Relaxed structures from a DFT study of the aqueous oxidation of the Si-H bond of Si(OSiH3)3-H (a cluster model of silicon's native oxide) by H2O2; 3 further explicit waters, multistep oxidation

They can include metastable forms and fragments. Learned potentials proposed many of the starting structures.

The reactants' complex (18 H, 8 O and 4 Si atoms, singlet), relaxed in B3LYP-D4 in a continuum of water:
30
pbc="F F F"
Si 0.512 -1.871 2.617
O -0.891 -1.719 1.765
Si -1.848 -1.038 0.65
O -1.082 -1.004 -0.804
Si -0.346 -2.071 -1.848
O -2.23 0.488 1.024
Si -2.201 1.808 2.009
H -3.07 -1.841 0.535
O 1.198 0.872 1.053
O 1.07 2.221 0.559
O -0.492 1.644 -1.596
O 1.806 0.996 -2.995
O 2.956 -0.072 -0.75
H 1.674 -1.833 1.701
H 0.468 -3.184 3.302
H 0.612 -0.791 3.625
H -1.152 -3.311 -1.925
H -0.276 -1.414 -3.169
H 1.012 -2.387 -1.352
H -1.117 1.679 3.008
H -3.506 1.903 2.706
H -1.997 3.014 1.177
H -0.866 0.775 -1.346
H 0.444 2.113 -0.203
H 0.959 1.311 -2.604
H -1.242 2.19 -1.877
H 2.27 1.801 -3.273
H 2.585 0.277 -1.6
H 1.871 0.479 0.43
H 2.882 -1.036 -0.821

The products' complex (18 H, 8 O and 4 Si atoms, singlet), relaxed in B3LYP-D4 in a continuum of water:
30
pbc="F F F"
Si 0.974 -3.112 -0.867
O 1.405 -1.53 -0.69
Si 0.987 0.003 -0.399
O -0.569 0.236 -0.847
Si -1.504 1.303 -1.708
O 1.925 1.002 -1.262
Si 2.936 1.267 -2.537
H 0.667 1.067 1.582
O 1.15 0.272 1.195
O -0.062 -1.736 2.736
O -2.249 -1.243 1.106
O -0.213 2.281 2.188
O -2.742 1.347 1.893
H 1.004 -3.78 0.455
H -0.39 -3.197 -1.44
H 1.95 -3.751 -1.778
H -2.903 0.836 -1.605
H -1.371 2.663 -1.135
H -1.068 1.313 -3.124
H 3.379 -0.029 -3.104
H 2.214 2.047 -3.568
H 4.106 2.035 -2.053
H 0.488 -1.071 2.267
H 0.379 -2.585 2.574
H -1.518 -1.518 1.71
H -1.788 -0.945 0.302
H -1.16 1.996 2.09
H -0.128 3.078 1.641
H -3.268 1.366 2.706
H -2.632 0.387 1.673

An intermediate (18 H, 8 O and 4 Si atoms, singlet), relaxed in B3LYP-D4 in a continuum of water:
30
pbc="F F F"
Si -2.368 -0.819 1.843
O -1.303 0.025 0.924
Si 0.417 -0.238 0.594
O 0.485 -1.65 1.464
Si 1.42 -2.945 1.822
O 0.148 -0.483 -1.048
Si -1.184 -0.739 -1.978
H 0.745 1.064 1.232
O 2.691 -1.23 -0.639
O 2.212 -0.162 0.228
O -1.61 2.583 0.15
O 2.405 2.074 -1.195
O 0.148 3.057 -1.598
H -3.676 -0.121 1.757
H -2.549 -2.212 1.365
H -1.955 -0.863 3.27
H 2.799 -2.547 2.196
H 1.472 -3.891 0.681
H 0.795 -3.632 2.98
H -0.698 -1.123 -3.326
H -2.027 -1.837 -1.445
H -2.007 0.488 -2.101
H 1.997 -1.236 -1.33
H 2.392 1.237 -0.639
H -1.595 1.637 0.461
H -2.486 2.715 -0.245
H -0.573 2.83 -0.869
H 2.972 2.701 -0.72
H -0.165 2.699 -2.447
H 1.098 2.621 -1.388
